Relaxed structures from a DFT study of an O vacancy near the interface of amorphous Al2O3 on ZnO(11-20)

They can include metastable forms and reference structures, such as a clean host or a free molecule. Learned potentials proposed many of the starting structures, and made any amorphous part.

A reaction's end (Al50HO138Zn64, charge +1), relaxed in r2SCAN:
253
Lattice="11.2082 0 0 0 10.4233 0 0 0 24.4161" pbc="T T T"
Zn 7.54 2.698 0.27
O 3.942 7.163 0.526
O 9.649 1.74 0.6
Zn 3.826 5.162 0.643
O 7.563 10.056 0.615
Zn 9.552 10.205 0.607
O 7.551 4.607 0.714
Zn 1.857 2.62 0.804
O 1.864 4.627 0.775
Zn 1.997 7.921 0.79
Zn 7.633 7.94 0.839
O 1.999 9.822 0.808
O 3.778 2.083 0.865
O 9.467 7.287 0.854
Zn 3.745 0.077 0.955
Zn 9.303 5.255 0.953
O 6.719 2.079 2.21
Zn 6.731 0.127 2.323
Zn 10.335 2.518 2.264
O 4.729 4.644 2.306
Zn 6.637 5.196 2.268
Zn 4.827 7.8 2.264
O 4.881 9.789 2.349
O 1.027 1.963 2.397
Zn 4.881 2.679 2.414
O 10.405 4.516 2.38
O 1.125 7.175 2.438
O 6.679 7.194 2.364
Zn 10.482 7.814 2.44
O 10.386 9.768 2.353
Zn 1.033 10.4 2.357
Zn 1.03 5.223 2.489
O 9.467 1.949 3.937
Zn 7.609 2.609 3.872
O 7.583 4.58 3.934
O 3.909 7.191 3.911
O 7.617 9.777 3.915
O 3.901 1.954 3.963
Zn 2.024 2.559 3.979
O 2.023 4.538 4.018
Zn 3.87 5.216 3.971
Zn 9.454 5.154 4.003
O 9.487 7.135 4.001
Zn 2.05 7.827 4.026
Zn 7.624 7.792 3.967
O 2.034 9.795 3.985
Zn 3.908 10.393 3.965
Zn 9.482 10.397 3.97
O 6.703 1.94 5.53
Zn 10.425 2.546 5.543
Zn 4.843 7.772 5.544
O 1.086 1.927 5.595
Zn 4.838 2.567 5.576
O 4.811 4.544 5.573
O 10.43 4.523 5.599
Zn 1.083 5.16 5.627
Zn 6.685 5.156 5.563
O 1.108 7.139 5.623
O 6.699 7.135 5.586
Zn 10.443 7.758 5.591
O 4.849 9.745 5.563
O 10.444 9.737 5.577
Zn 1.101 10.375 5.601
Zn 6.711 10.386 5.554
O 3.913 1.914 7.202
O 9.505 1.893 7.174
Zn 2.045 2.541 7.183
Zn 7.636 2.51 7.16
O 2.036 4.516 7.232
O 7.625 4.492 7.172
Zn 3.902 5.14 7.206
Zn 9.496 5.109 7.224
O 3.925 7.122 7.179
O 9.513 7.091 7.203
Zn 7.653 7.736 7.172
Zn 2.061 7.757 7.219
O 2.064 9.734 7.212
O 7.658 9.713 7.151
Zn 9.522 10.34 7.203
Zn 3.943 10.357 7.18
O 6.744 1.792 8.801
O 1.106 1.902 8.811
Zn 4.91 2.505 8.782
Zn 10.425 2.48 8.792
O 4.856 4.484 8.818
O 10.431 4.459 8.849
Zn 1.081 5.112 8.839
Zn 6.719 5.151 8.781
O 1.13 7.093 8.845
Zn 4.874 7.737 8.772
Zn 10.486 7.722 8.774
O 4.93 9.727 8.78
O 10.439 9.696 8.844
Zn 1.073 10.347 8.794
O 6.755 7.123 8.86
Zn 6.893 10.234 8.891
Zn 7.845 8.085 10.192
Zn 2.096 2.571 10.341
O 7.645 4.417 10.333
Zn 3.831 10.406 10.29
O 9.486 1.729 10.393
O 3.967 1.929 10.438
Zn 7.649 2.455 10.391
Zn 3.914 5.075 10.43
O 3.947 7.055 10.387
O 9.538 7.064 10.387
Zn 2.103 7.713 10.41
O 2.042 9.685 10.38
O 2.02 4.538 10.475
Zn 9.493 5.079 10.474
Zn 9.342 10.163 10.467
H 5.795 9.319 10.732
O 5.207 9.482 11.496
Zn 10.514 2.355 11.902
O 1.201 1.793 11.969
Zn 6.814 5.095 11.986
Zn 4.891 7.549 12.034
Zn 10.448 7.639 12.025
O 6.75 1.808 12.123
Zn 4.853 2.494 12.124
O 10.523 4.33 12.056
O 4.898 4.507 12.113
Zn 1.165 10.212 12.074
Zn 1.125 5.162 12.188
O 1.224 7.212 12.21
O 10.477 9.62 12.167
O 6.717 7.016 12.316
Zn 6.514 10.324 12.664
O 8.033 4.146 13.12
O 9.273 6.53 13.208
O 8.038 9.282 13.186
O 2.762 9.457 13.168
O 2.466 4.215 13.305
O 9.324 1.532 13.42
O 3.591 1.678 13.423
Al 2.043 2.506 13.387
O 3.752 6.782 13.42
Al 7.788 2.477 13.452
Al 2.321 7.799 13.533
Al 9.688 4.832 13.632
Al 4 5.024 13.636
Al 7.868 7.547 13.555
Al 9.605 9.969 13.871
Al 3.708 0.113 14.214
O 0.243 5.529 14.335
O 0.654 2.861 14.374
O 5.443 10.182 14.39
O 11.16 0.286 14.587
O 6.828 2.023 14.847
Al 10.435 1.973 14.835
O 9.983 8.388 14.804
O 4.893 4.168 14.88
O 9.547 3.691 15.053
Al 11.161 7.073 15.105
O 1.394 8.143 15.053
O 7.548 7.382 15.325
Al 6.789 0.315 15.434
Al 1.294 4.319 15.373
O 8.549 10.386 15.523
O 2.606 0.28 15.662
O 2.768 5.531 15.676
Al 1.001 9.843 15.701
Al 6.17 3.249 15.963
O 2.434 3.019 16.095
Al 9.012 7.873 16.247
Al 3.781 4.129 16.32
O 6.861 4.896 16.256
O 4.978 7.736 16.332
Al 6.347 6.584 16.415
O 10.149 1.829 16.593
O 10.319 6.712 16.61
Al 9.928 3.585 16.791
O 4.701 2.636 16.929
O 0.292 4.415 16.867
Al 3.174 1.56 16.972
Al 3.446 6.726 16.983
O 6.307 0.092 17.085
Al 9.461 0.213 17.101
O 11.14 9.766 17.199
O 7.297 2.782 17.357
O 4.526 5.354 17.502
O 1.735 6.808 17.719
O 8.745 8.827 17.688
Al 5.017 9.112 17.691
O 3.904 0.049 17.882
Al 7.411 4.624 17.936
Al 0.161 5.924 17.979
O 7.196 6.623 18.008
Al 7.018 1.3 18.247
O 9.176 4.469 18.156
O 3.885 7.865 18.432
O 2.136 1.58 18.504
O 8.668 0.763 18.621
O 2.79 4.146 18.943
Al 7.615 8.118 18.885
Al 11.108 9.039 18.863
Al 4.504 4.53 19.099
O 10.684 7.316 19.122
Al 1.316 3.064 19.15
Al 2.355 7.63 19.161
O 6.157 9.122 19.163
Al 2.825 0.124 19.26
O 6.261 4.196 19.253
O 1.635 9.225 19.318
O 10.855 2.398 19.364
O 0.378 4.759 19.395
Al 9.964 3.967 19.75
O 6.281 1.498 19.93
Al 9.683 1.276 20.104
O 10.388 9.962 20.186
O 8.64 2.793 20.314
Al 6.972 3.157 20.546
O 2.179 6.632 20.511
O 8.169 7.748 20.506
Al 5.742 10.275 20.477
Al 2.341 4.803 20.732
Al 9.809 6.97 20.658
O 3.935 10.299 20.685
O 4.202 4.742 20.841
O 1.737 3.055 20.923
O 9.483 5.243 20.92
O 6.888 4.399 21.83
O 11.044 7.661 21.772
O 6.663 9.665 21.855
O 1.39 0.156 22.025
O 10.14 1.172 21.976
Al 10.88 9.919 21.961
Al 7.113 7.795 22.132
Al 1.643 1.959 22.239
Al 5.301 5.093 22.156
O 5.468 6.853 22.157
Al 1.609 7.108 22.166
O 1.841 5.287 22.41
Al 3.145 10.114 22.37
Al 8.663 4.948 22.525
O 2.941 8.276 22.55
O 3.304 1.577 22.74
O 8.491 6.802 22.791
O 8.792 3.301 23.113
Al 10.116 2.258 23.386
Al 4.586 7.926 23.425
O 0.671 2.732 23.536
O 4.636 4.172 23.538
O 10.16 9.231 23.452
O 6.131 1.576 23.645
O 10.303 5.327 23.612
Al 10.219 7.376 23.571
O 4.525 9.812 23.594
Al 6.369 10.167 23.628
Al 4.559 2.395 23.696
Al 0.844 5.116 23.811
O 6.399 8.252 23.822
O 0.868 7.01 23.933

A reaction's end (Al50HO138Zn64, charge +1), relaxed in r2SCAN:
253
Lattice="11.2082 0 0 0 10.4233 0 0 0 24.4161" pbc="T T T"
Zn 7.54 2.705 0.268
O 3.939 7.172 0.523
O 9.645 1.748 0.594
Zn 3.823 5.171 0.637
O 7.557 10.064 0.619
Zn 9.546 10.213 0.604
O 7.548 4.611 0.719
Zn 1.852 2.63 0.798
O 1.86 4.636 0.77
Zn 1.993 7.928 0.791
Zn 7.626 7.949 0.845
O 1.992 9.829 0.804
Zn 3.738 0.087 0.945
O 3.774 2.094 0.859
Zn 9.299 5.265 0.95
O 9.462 7.297 0.852
O 6.71 2.086 2.215
Zn 6.721 0.134 2.328
Zn 10.325 2.528 2.262
O 4.721 4.655 2.304
Zn 6.631 5.203 2.269
Zn 4.818 7.807 2.268
O 4.871 9.796 2.339
Zn 1.022 10.409 2.349
O 1.018 1.973 2.39
Zn 4.873 2.689 2.409
O 10.396 4.525 2.381
O 1.115 7.184 2.437
O 6.673 7.202 2.371
Zn 10.472 7.822 2.445
O 10.374 9.777 2.354
Zn 1.023 5.232 2.484
O 9.455 1.958 3.935
Zn 7.595 2.617 3.878
O 7.571 4.589 3.94
O 3.899 7.202 3.915
O 7.601 9.784 3.925
Zn 3.892 10.402 3.949
O 3.889 1.963 3.955
Zn 2.012 2.567 3.975
O 2.012 4.546 4.015
Zn 3.86 5.226 3.968
Zn 9.443 5.163 4.002
O 9.473 7.144 4.005
Zn 2.037 7.835 4.03
Zn 7.608 7.799 3.983
O 2.017 9.804 3.98
Zn 9.465 10.406 3.968
O 6.695 1.942 5.54
Zn 10.406 2.555 5.544
O 4.836 9.756 5.542
O 1.066 1.936 5.587
Zn 4.83 2.578 5.567
O 10.413 4.531 5.602
O 4.804 4.555 5.569
Zn 1.068 5.168 5.622
Zn 6.673 5.176 5.565
O 1.084 7.146 5.621
O 6.688 7.155 5.613
Zn 4.824 7.782 5.56
Zn 10.421 7.766 5.603
O 10.405 9.747 5.587
Zn 1.061 10.383 5.583
Zn 6.7 10.384 5.566
Zn 3.869 10.376 7.125
O 3.891 1.931 7.181
O 9.492 1.905 7.184
Zn 7.625 2.53 7.164
Zn 2.022 2.553 7.176
O 2.019 4.526 7.227
O 7.614 4.51 7.175
Zn 3.889 5.148 7.203
Zn 9.487 5.122 7.228
O 3.902 7.124 7.186
O 9.492 7.104 7.219
Zn 7.633 7.744 7.219
Zn 2.035 7.75 7.226
O 2.012 9.727 7.185
O 7.641 9.722 7.195
Zn 9.506 10.353 7.225
O 4.841 9.723 8.683
O 6.729 1.821 8.812
O 1.099 1.899 8.806
Zn 4.872 2.503 8.779
Zn 10.431 2.5 8.788
O 4.845 4.48 8.808
Zn 1.086 5.118 8.846
Zn 6.694 5.158 8.775
Zn 10.443 7.722 8.803
Zn 4.831 7.759 8.805
Zn 1.103 10.342 8.805
Zn 6.687 10.284 8.803
O 10.428 4.477 8.851
O 1.097 7.101 8.86
O 6.722 7.146 8.897
O 10.444 9.701 8.855
H 7.882 9.577 10.155
Zn 2.119 2.533 10.334
O 7.656 4.444 10.322
O 9.5 1.754 10.401
O 3.976 1.893 10.431
Zn 7.656 2.474 10.392
Zn 3.912 5.066 10.431
O 3.921 7.024 10.388
O 9.511 7.093 10.432
Zn 2.104 7.726 10.407
O 2.078 9.694 10.38
Zn 3.958 10.318 10.385
O 2.022 4.508 10.466
Zn 9.51 5.089 10.484
Zn 7.64 7.771 10.501
Zn 9.542 10.204 10.526
O 5.305 9.439 11.412
Zn 10.54 2.375 11.912
O 1.217 1.794 11.977
Zn 6.81 5.054 11.995
Zn 4.888 7.686 12.001
O 6.778 1.803 12.105
Zn 4.873 2.451 12.103
O 10.539 4.343 12.059
O 4.919 4.48 12.096
Zn 10.488 7.619 12.052
Zn 1.228 10.217 12.082
Zn 1.151 5.153 12.175
O 6.788 7.024 12.227
O 1.245 7.197 12.223
O 10.526 9.612 12.177
Zn 6.487 10.267 12.574
O 8.052 4.136 13.121
O 8.073 9.276 13.139
O 9.287 6.521 13.216
O 2.766 9.447 13.183
O 2.488 4.223 13.301
O 9.347 1.532 13.414
O 3.608 1.677 13.423
Al 2.066 2.511 13.393
Al 7.8 2.461 13.438
O 3.804 6.788 13.392
Al 2.353 7.781 13.541
Al 9.707 4.827 13.643
Al 4.032 5.027 13.603
Al 7.898 7.555 13.55
Al 9.616 9.971 13.876
Al 3.737 0.106 14.201
O 0.253 5.528 14.346
O 0.667 2.867 14.371
O 5.464 10.174 14.386
O 11.173 0.284 14.59
O 6.841 2.03 14.838
Al 10.452 1.972 14.835
O 9.989 8.38 14.801
O 4.913 4.191 14.87
O 9.564 3.691 15.061
Al 11.178 7.074 15.114
O 1.413 8.138 15.057
O 7.545 7.381 15.307
Al 6.798 0.319 15.414
Al 1.305 4.325 15.377
O 8.559 10.386 15.501
O 2.628 0.283 15.655
O 2.772 5.546 15.679
Al 1.025 9.845 15.698
Al 6.188 3.256 15.952
O 2.456 3.028 16.075
Al 9.013 7.858 16.243
Al 3.798 4.146 16.304
O 6.878 4.903 16.25
O 4.985 7.747 16.325
Al 6.344 6.585 16.411
O 10.161 1.823 16.591
O 10.325 6.706 16.612
Al 9.943 3.579 16.798
O 4.717 2.653 16.919
O 0.31 4.407 16.88
Al 3.192 1.57 16.957
Al 3.451 6.739 16.979
O 6.325 0.1 17.072
Al 9.468 0.205 17.09
O 11.152 9.763 17.192
O 7.315 2.79 17.351
O 4.543 5.371 17.492
O 1.741 6.819 17.722
O 8.749 8.833 17.67
Al 5.03 9.126 17.678
O 3.924 0.066 17.878
Al 7.426 4.629 17.929
Al 0.171 5.929 17.984
O 7.211 6.635 17.994
Al 7.03 1.306 18.237
O 9.192 4.477 18.156
O 3.894 7.88 18.424
O 2.146 1.59 18.486
O 8.679 0.764 18.612
O 2.798 4.158 18.926
Al 7.623 8.129 18.877
Al 11.123 9.046 18.859
Al 1.327 3.072 19.136
Al 4.512 4.54 19.088
O 10.69 7.325 19.12
Al 2.837 0.138 19.25
O 6.271 4.206 19.244
Al 2.368 7.644 19.159
O 6.166 9.133 19.154
O 1.648 9.238 19.314
O 10.864 2.409 19.354
O 0.393 4.771 19.406
Al 9.974 3.976 19.751
O 6.291 1.506 19.921
Al 9.692 1.283 20.093
O 10.398 9.97 20.179
O 8.649 2.801 20.308
Al 6.98 3.166 20.537
O 2.187 6.646 20.507
O 8.172 7.759 20.499
Al 5.749 10.285 20.47
Al 2.338 4.814 20.718
Al 9.812 6.982 20.655
O 3.942 10.311 20.679
O 4.203 4.753 20.83
O 1.75 3.058 20.909
O 9.487 5.254 20.917
O 6.889 4.407 21.823
O 11.047 7.675 21.769
O 6.665 9.674 21.852
O 1.392 0.165 22.021
O 10.143 1.18 21.969
Al 10.883 9.927 21.957
Al 5.301 5.101 22.147
Al 7.114 7.805 22.128
Al 1.647 1.969 22.231
O 5.469 6.862 22.154
Al 1.611 7.117 22.161
O 1.834 5.294 22.399
Al 3.149 10.123 22.362
Al 8.665 4.958 22.519
O 2.943 8.285 22.546
O 3.307 1.585 22.734
O 8.492 6.811 22.785
O 8.793 3.311 23.109
Al 10.116 2.265 23.379
Al 4.587 7.934 23.422
O 10.159 9.241 23.449
O 0.671 2.741 23.526
O 4.635 4.182 23.531
O 6.131 1.585 23.645
O 10.301 5.338 23.611
Al 10.218 7.386 23.57
O 4.525 9.82 23.59
Al 6.368 10.175 23.627
Al 4.559 2.405 23.691
Al 0.842 5.125 23.804
O 6.4 8.26 23.82
O 0.868 7.018 23.928

A reaction's end (Al50HO138Zn64, charge +1), relaxed in r2SCAN:
253
Lattice="11.2082 0 0 0 10.4233 0 0 0 24.4161" pbc="T T T"
Zn 7.539 2.711 0.267
O 3.938 7.177 0.521
O 9.651 1.757 0.589
Zn 3.822 5.178 0.637
O 7.561 10.073 0.612
Zn 9.549 10.222 0.601
O 7.551 4.624 0.701
Zn 1.858 2.637 0.798
O 1.862 4.639 0.767
O 9.465 7.303 0.849
Zn 1.994 7.932 0.786
Zn 7.63 7.958 0.838
O 1.995 9.835 0.79
O 3.777 2.098 0.858
Zn 3.739 0.092 0.95
Zn 9.302 5.273 0.954
O 6.718 2.091 2.203
Zn 6.727 0.138 2.324
Zn 10.334 2.531 2.258
O 4.729 4.656 2.296
Zn 6.638 5.205 2.26
Zn 4.825 7.809 2.264
O 4.879 9.798 2.333
O 10.382 9.78 2.344
Zn 1.029 10.41 2.343
O 1.025 1.972 2.384
Zn 4.88 2.692 2.408
O 10.404 4.527 2.374
O 1.122 7.187 2.432
O 6.678 7.204 2.358
Zn 10.48 7.826 2.439
Zn 1.03 5.235 2.482
O 3.898 1.96 3.949
O 9.463 1.956 3.926
Zn 7.604 2.614 3.871
O 7.581 4.586 3.925
O 3.908 7.198 3.907
O 7.61 9.784 3.915
Zn 3.902 10.4 3.948
Zn 2.021 2.564 3.97
O 2.022 4.543 4.006
Zn 3.87 5.224 3.964
Zn 9.453 5.161 3.999
O 9.485 7.141 3.995
Zn 2.049 7.834 4.023
Zn 7.621 7.799 3.964
O 2.027 9.802 3.969
Zn 9.475 10.404 3.96
O 6.702 1.939 5.527
Zn 10.417 2.548 5.536
O 4.847 9.746 5.534
O 1.078 1.928 5.58
Zn 4.838 2.571 5.564
O 4.814 4.548 5.56
O 10.428 4.525 5.591
Zn 1.083 5.161 5.619
Zn 6.686 5.159 5.558
O 1.106 7.139 5.616
O 6.698 7.138 5.581
Zn 4.837 7.774 5.551
Zn 10.443 7.757 5.589
O 10.428 9.737 5.565
Zn 1.084 10.375 5.584
Zn 6.707 10.382 5.562
Zn 3.909 10.361 7.137
O 3.904 1.918 7.177
O 9.498 1.889 7.165
Zn 2.038 2.542 7.168
Zn 7.628 2.508 7.162
O 2.039 4.515 7.219
O 7.626 4.491 7.166
Zn 3.909 5.139 7.201
Zn 9.496 5.107 7.219
O 3.932 7.115 7.184
O 9.511 7.089 7.2
Zn 2.068 7.744 7.216
Zn 7.652 7.736 7.165
O 2.043 9.721 7.182
O 7.647 9.712 7.175
Zn 9.513 10.336 7.195
O 4.887 9.718 8.696
O 6.734 1.785 8.803
O 1.107 1.888 8.795
Zn 4.889 2.482 8.773
Zn 10.434 2.472 8.773
O 10.44 4.448 8.836
O 4.868 4.463 8.802
Zn 1.092 5.099 8.833
Zn 6.719 5.15 8.776
O 1.132 7.08 8.844
Zn 10.488 7.707 8.775
Zn 4.87 7.754 8.803
O 10.461 9.686 8.818
Zn 1.105 10.332 8.792
O 6.762 7.13 8.86
Zn 6.774 10.23 8.881
Zn 7.831 8.088 10.167
Zn 2.112 2.52 10.328
O 7.66 4.4 10.317
O 9.493 1.713 10.377
O 3.971 1.882 10.424
Zn 7.654 2.44 10.379
Zn 3.917 5.061 10.406
O 3.939 7.016 10.375
O 9.546 7.038 10.393
Zn 2.121 7.712 10.399
O 2.058 9.679 10.38
Zn 9.322 10.153 10.373
Zn 3.935 10.303 10.355
O 2.03 4.495 10.458
Zn 9.508 5.058 10.465
O 5.225 9.431 11.458
Zn 10.522 2.336 11.883
O 1.204 1.781 11.974
Zn 6.82 5.056 11.963
Zn 4.918 7.638 11.996
Zn 10.482 7.613 12.003
O 6.759 1.827 12.127
Zn 4.83 2.489 12.088
O 10.546 4.313 12.051
O 4.91 4.48 12.086
H 8.175 9.235 12.147
Zn 1.17 10.197 12.059
Zn 1.154 5.144 12.156
O 1.233 7.189 12.21
O 10.465 9.594 12.211
O 6.718 6.953 12.36
Zn 6.234 10.418 12.613
O 8.065 4.139 13.113
O 8.019 9.24 13.127
O 9.312 6.516 13.238
O 2.714 9.459 13.204
O 2.484 4.22 13.301
O 9.338 1.515 13.426
O 3.595 1.676 13.429
Al 2.05 2.512 13.382
O 3.77 6.784 13.396
Al 7.805 2.474 13.452
Al 2.328 7.781 13.534
Al 9.727 4.807 13.632
Al 4.029 5.032 13.59
Al 7.854 7.418 13.595
Al 9.661 9.978 13.909
Al 3.684 0.109 14.22
O 0.248 5.514 14.349
O 0.666 2.863 14.379
O 5.428 10.2 14.426
O 11.176 0.29 14.62
O 6.829 2.048 14.845
Al 10.448 1.98 14.841
O 9.95 8.386 14.82
O 4.901 4.209 14.877
O 9.559 3.682 15.062
Al 11.141 7.066 15.095
O 1.378 8.129 15.056
O 7.519 7.379 15.339
Al 6.771 0.354 15.445
Al 1.298 4.323 15.387
O 8.521 10.372 15.468
O 2.611 0.28 15.684
O 2.749 5.547 15.708
Al 1.017 9.831 15.72
Al 6.178 3.276 15.96
O 2.452 3.029 16.086
Al 3.786 4.157 16.311
O 6.878 4.912 16.259
O 4.964 7.769 16.334
Al 8.991 7.84 16.266
Al 6.298 6.577 16.443
O 10.127 1.812 16.59
O 10.309 6.695 16.607
Al 9.927 3.571 16.806
O 4.713 2.67 16.931
O 0.298 4.397 16.89
Al 3.185 1.581 16.973
Al 3.428 6.75 16.986
O 6.317 0.122 17.097
Al 9.441 0.192 17.089
O 11.131 9.758 17.201
O 7.315 2.799 17.354
O 4.558 5.398 17.486
O 1.722 6.836 17.731
O 8.722 8.843 17.667
Al 5.013 9.133 17.695
O 3.916 0.078 17.894
Al 7.425 4.636 17.938
Al 0.157 5.932 17.985
O 7.2 6.641 18.007
O 9.188 4.487 18.161
Al 7.026 1.327 18.257
O 3.88 7.885 18.435
O 2.138 1.602 18.495
O 8.67 0.766 18.617
O 2.797 4.177 18.911
Al 7.607 8.138 18.887
Al 11.114 9.051 18.869
Al 1.32 3.089 19.13
Al 4.512 4.556 19.086
O 10.669 7.332 19.119
O 6.267 4.212 19.248
Al 2.354 7.655 19.169
O 6.151 9.139 19.165
Al 2.826 0.152 19.265
O 10.857 2.421 19.35
O 1.637 9.251 19.32
O 0.389 4.782 19.411
Al 9.968 3.985 19.757
O 6.283 1.518 19.934
Al 9.688 1.292 20.093
O 10.389 9.978 20.183
O 8.64 2.808 20.303
Al 6.975 3.176 20.549
O 2.18 6.655 20.513
O 8.164 7.769 20.503
Al 5.74 10.295 20.48
Al 2.334 4.825 20.718
Al 9.801 6.988 20.662
O 3.934 10.32 20.688
O 4.199 4.765 20.826
O 1.753 3.07 20.901
O 9.477 5.259 20.92
O 6.883 4.421 21.826
O 11.043 7.677 21.768
O 6.663 9.683 21.854
O 1.388 0.179 22.018
O 10.144 1.194 21.965
Al 10.881 9.94 21.959
Al 5.294 5.112 22.147
Al 7.109 7.814 22.132
Al 1.645 1.984 22.227
O 5.463 6.873 22.152
Al 1.606 7.121 22.169
O 1.833 5.298 22.399
Al 3.141 10.132 22.372
Al 8.659 4.966 22.529
O 2.936 8.294 22.55
O 3.301 1.596 22.737
O 8.492 6.822 22.784
O 8.784 3.312 23.099
Al 10.114 2.279 23.376
Al 4.583 7.943 23.423
O 10.16 9.249 23.446
O 0.669 2.767 23.518
O 4.63 4.189 23.527
O 6.129 1.594 23.638
O 10.296 5.339 23.608
Al 10.219 7.392 23.569
O 4.524 9.829 23.589
Al 6.367 10.185 23.627
Al 4.558 2.413 23.69
Al 0.837 5.115 23.8
O 6.396 8.268 23.82
O 0.864 7.017 23.928
